Relaxed structures: P-3m1 BaMg2Bi2(0001) on I4/mmm Ba2SnO4(001)

5 cells of BaMg2Bi2(0001) on 6 of Ba2SnO4(001), with [1-100] along [010]; the film is strained by +2.3% and −1.6% in the plane and −0.1% along its normal. The learned potential PET-MAD placed the film on the substrate, for up to three pairs of terminations. DFT then relaxed up to 6 Å on each side of the interface, with the rest of the substrate held and the rest of the film rigid, and the same atoms of each slab alone.

The interface (51 Ba, 30 Bi, 30 Mg, 72 O and 18 Sn atoms), relaxed in r2SCAN+rVV10:
201
Lattice="-8.2876 0 0 -4.1438 -12.4314 0 0 0 56" pbc="T T F"
O -8.292 -12.428 6.893
O -4.148 -12.428 6.893
O -8.292 -8.284 6.893
O -4.148 -8.284 6.893
O -8.292 -4.14 6.893
O -4.148 -4.14 6.893
Ba -10.359 -10.359 6.991
Ba -6.215 -10.359 6.991
Ba -6.215 -6.215 6.991
Ba -2.071 -6.215 6.991
Ba -6.215 -2.072 6.991
Ba -2.071 -2.072 6.991
O -8.29 -10.358 8.935
O -4.146 -10.358 8.935
O -10.362 -8.287 8.935
Sn -8.291 -8.287 8.932
O -6.219 -8.287 8.935
Sn -4.147 -8.287 8.932
O -8.29 -6.214 8.935
O -4.146 -6.214 8.935
Sn -8.291 -4.143 8.932
O -6.219 -4.143 8.935
Sn -4.147 -4.143 8.932
O -2.075 -4.143 8.935
O -8.29 -2.07 8.935
O -4.146 -2.07 8.935
O -6.219 0.001 8.935
Sn -4.147 0.001 8.932
O -2.075 0.001 8.935
Sn -0.004 0.001 8.932
Ba -10.364 -10.36 10.877
Ba -6.22 -10.36 10.877
Ba -6.22 -6.216 10.877
Ba -2.076 -6.216 10.877
Ba -6.22 -2.072 10.877
Ba -2.076 -2.072 10.877
O -8.288 -12.427 11.001
O -4.145 -12.427 11.001
O -8.288 -8.283 11.001
O -4.145 -8.283 11.001
O -8.288 -4.139 11.001
O -4.145 -4.139 11.001
O -10.36 -10.36 13.498
O -6.216 -10.36 13.498
O -6.216 -6.216 13.498
O -2.072 -6.216 13.498
O -6.216 -2.072 13.498
O -2.072 -2.072 13.498
Ba -8.288 -8.288 13.622
Ba -4.144 -8.288 13.622
Ba -8.288 -4.144 13.622
Ba -4.144 -4.144 13.622
Ba -4.144 0 13.622
Ba 0 0 13.622
Sn -10.36 -10.36 15.569
O -8.288 -10.36 15.569
Sn -6.216 -10.36 15.569
O -4.144 -10.36 15.569
O -10.36 -8.288 15.569
O -6.216 -8.288 15.569
O -8.288 -6.216 15.569
Sn -6.216 -6.216 15.569
O -4.144 -6.216 15.569
Sn -2.072 -6.216 15.569
O -6.216 -4.144 15.569
O -2.072 -4.144 15.569
O -8.288 -2.072 15.569
Sn -6.216 -2.072 15.569
O -4.144 -2.072 15.569
Sn -2.072 -2.072 15.569
O -6.216 0 15.569
O -2.072 0 15.569
Ba -8.288 -8.288 17.515
Ba -4.144 -8.288 17.515
Ba -8.288 -4.144 17.515
Ba -4.144 -4.144 17.515
Ba -4.144 0 17.515
Ba 0 0 17.515
O -10.36 -10.36 17.639
O -6.216 -10.36 17.639
O -6.216 -6.216 17.639
O -2.072 -6.216 17.639
O -6.216 -2.072 17.639
O -2.072 -2.072 17.639
O -12.394 -12.38 20.087
O -8.25 -4.197 20.087
O -8.303 -12.423 20.159
O -8.29 -8.341 20.18
O -4.148 -8.236 20.18
O -4.16 -4.154 20.16
Ba -2.098 -2.073 20.249
Ba -10.335 -10.342 20.281
Ba -6.226 -10.336 20.272
Ba -6.191 -6.235 20.282
Ba -2.083 -6.24 20.272
Ba -6.165 -2.073 20.259
O -8.254 -2.073 22.025
Sn -8.27 -4.134 22.121
O -2.087 -4.138 22.126
Sn -8.27 -0.012 22.12
O -2.087 -0.008 22.126
O -4.118 -10.353 22.158
O -8.261 -6.224 22.159
O -6.175 -4.147 22.231
Sn -4.132 -4.141 22.243
O -6.175 0.001 22.229
Sn -4.132 -0.005 22.243
O -8.288 -10.35 22.322
O -10.362 -8.275 22.276
Sn -8.288 -8.282 22.263
O -6.218 -8.302 22.28
Sn -4.144 -8.295 22.264
O -4.145 -6.227 22.324
O -4.144 -2.073 22.295
Ba -6.139 -10.48 24.12
Ba -10.285 -6.097 24.119
O -8.312 -4.077 24.11
Ba -1.949 -2.073 24.129
O -0.024 -0.07 24.11
Ba -10.417 -10.483 24.191
Ba -6.274 -6.094 24.197
Ba -6.291 -2.073 24.229
O -8.218 -12.399 24.367
O -4.178 -8.481 24.353
O -8.326 -8.099 24.352
O -4.074 -4.176 24.368
Mg -4.265 -8.621 26.306
Mg -8.42 -7.964 26.304
Mg -8.177 -12.295 26.393
Mg -4.031 -4.275 26.393
Mg -8.047 -2.061 27.334
Bi -10.854 -11.964 27.469
Bi -6.672 -9.73 27.53
Bi -2.529 -6.836 27.529
Bi -6.71 -4.588 27.47
Bi -2.576 -2.067 27.613
Ba -9.527 -9.546 29.717
Ba -5.385 -7.015 29.712
Ba -5.318 -11.989 29.791
Ba -9.46 -4.572 29.79
Ba -5.295 -2.064 29.785
Bi -8.127 -12.01 31.935
Bi -3.983 -9.524 31.935
Bi -8.127 -7.038 31.935
Bi -3.983 -4.551 31.935
Bi -8.127 -2.065 31.935
Mg -10.912 -12.01 32.865
Mg -6.769 -9.524 32.865
Mg -2.625 -7.038 32.865
Mg -6.769 -4.551 32.865
Mg -2.625 -2.065 32.865
Mg -8.098 -12.011 34.879
Mg -3.954 -9.524 34.879
Mg -8.098 -7.038 34.879
Mg -3.954 -4.552 34.879
Mg -8.098 -2.066 34.879
Bi -10.884 -12.01 35.809
Bi -6.74 -9.524 35.809
Bi -2.597 -7.038 35.809
Bi -6.74 -4.551 35.809
Bi -2.597 -2.065 35.809
Ba -5.361 -12.01 37.991
Ba -9.505 -9.524 37.991
Ba -5.361 -7.038 37.991
Ba -9.505 -4.551 37.991
Ba -5.361 -2.065 37.991
Bi -8.127 -12.01 40.171
Bi -3.983 -9.524 40.171
Bi -8.127 -7.038 40.171
Bi -3.983 -4.551 40.171
Bi -8.127 -2.065 40.171
Mg -10.912 -12.01 41.101
Mg -6.769 -9.524 41.101
Mg -2.625 -7.038 41.101
Mg -6.769 -4.551 41.101
Mg -2.625 -2.065 41.101
Mg -8.098 -12.011 43.115
Mg -3.954 -9.524 43.115
Mg -8.098 -7.038 43.115
Mg -3.954 -4.552 43.115
Mg -8.098 -2.066 43.115
Bi -10.884 -12.01 44.045
Bi -6.74 -9.524 44.045
Bi -2.597 -7.038 44.045
Bi -6.74 -4.551 44.045
Bi -2.597 -2.065 44.045
Ba -5.378 -12.009 46.244
Ba -9.522 -9.523 46.244
Ba -5.378 -7.037 46.244
Ba -9.522 -4.551 46.244
Ba -5.378 -2.064 46.244
Bi -8.149 -12.016 48.539
Bi -4.005 -9.53 48.539
Bi -8.149 -7.044 48.539
Bi -4.005 -4.557 48.539
Bi -8.149 -2.071 48.539
Mg -10.943 -12.013 49.083
Mg -6.799 -9.527 49.083
Mg -2.655 -7.04 49.083
Mg -6.799 -4.554 49.083
Mg -2.655 -2.068 49.083

The strained slab of P-3m1 BaMg2Bi2(0001) alone (15 Ba, 30 Bi and 30 Mg atoms), relaxed in r2SCAN+rVV10:
75
Lattice="-8.2876 0 0 -4.1438 -12.4314 0 0 0 35.84" pbc="T T F"
Mg -8.008 -12.014 6.81
Mg -3.864 -9.528 6.81
Mg -8.008 -7.042 6.81
Mg -3.864 -4.555 6.81
Mg -8.008 -2.069 6.81
Bi -10.8 -12.014 7.379
Bi -6.657 -9.528 7.379
Bi -2.512 -7.041 7.379
Bi -6.657 -4.555 7.378
Bi -2.512 -2.068 7.378
Ba -5.281 -12.015 9.687
Ba -9.424 -9.528 9.687
Ba -5.281 -7.042 9.684
Ba -9.425 -4.556 9.686
Ba -5.28 -2.069 9.685
Bi -8.072 -12.015 11.866
Bi -3.928 -9.529 11.866
Bi -8.072 -7.042 11.866
Bi -3.928 -4.556 11.866
Bi -8.072 -2.07 11.866
Mg -10.857 -12.015 12.796
Mg -6.713 -9.529 12.796
Mg -2.57 -7.042 12.796
Mg -6.713 -4.556 12.796
Mg -2.57 -2.07 12.796
Mg -8.043 -12.015 14.81
Mg -3.899 -9.529 14.81
Mg -8.043 -7.043 14.81
Mg -3.899 -4.556 14.81
Mg -8.043 -2.07 14.81
Bi -10.829 -12.015 15.74
Bi -6.685 -9.528 15.74
Bi -2.541 -7.042 15.74
Bi -6.685 -4.556 15.74
Bi -2.541 -2.07 15.74
Ba -5.306 -12.015 17.922
Ba -9.45 -9.529 17.922
Ba -5.306 -7.042 17.922
Ba -9.45 -4.556 17.922
Ba -5.306 -2.07 17.922
Bi -8.072 -12.015 20.102
Bi -3.928 -9.529 20.102
Bi -8.072 -7.042 20.102
Bi -3.928 -4.556 20.102
Bi -8.072 -2.07 20.102
Mg -10.857 -12.015 21.032
Mg -6.713 -9.529 21.032
Mg -2.57 -7.042 21.032
Mg -6.713 -4.556 21.032
Mg -2.57 -2.07 21.032
Mg -8.043 -12.015 23.046
Mg -3.899 -9.529 23.046
Mg -8.043 -7.043 23.046
Mg -3.899 -4.556 23.046
Mg -8.043 -2.07 23.046
Bi -10.829 -12.015 23.976
Bi -6.685 -9.528 23.976
Bi -2.541 -7.042 23.976
Bi -6.685 -4.556 23.976
Bi -2.541 -2.07 23.976
Ba -5.323 -12.014 26.175
Ba -9.467 -9.528 26.175
Ba -5.323 -7.041 26.175
Ba -9.467 -4.555 26.175
Ba -5.323 -2.069 26.175
Bi -8.093 -12.021 28.47
Bi -3.95 -9.534 28.47
Bi -8.093 -7.048 28.47
Bi -3.95 -4.562 28.47
Bi -8.093 -2.075 28.47
Mg -10.887 -12.018 29.014
Mg -6.744 -9.531 29.014
Mg -2.6 -7.045 29.014
Mg -6.744 -4.559 29.014
Mg -2.6 -2.072 29.014
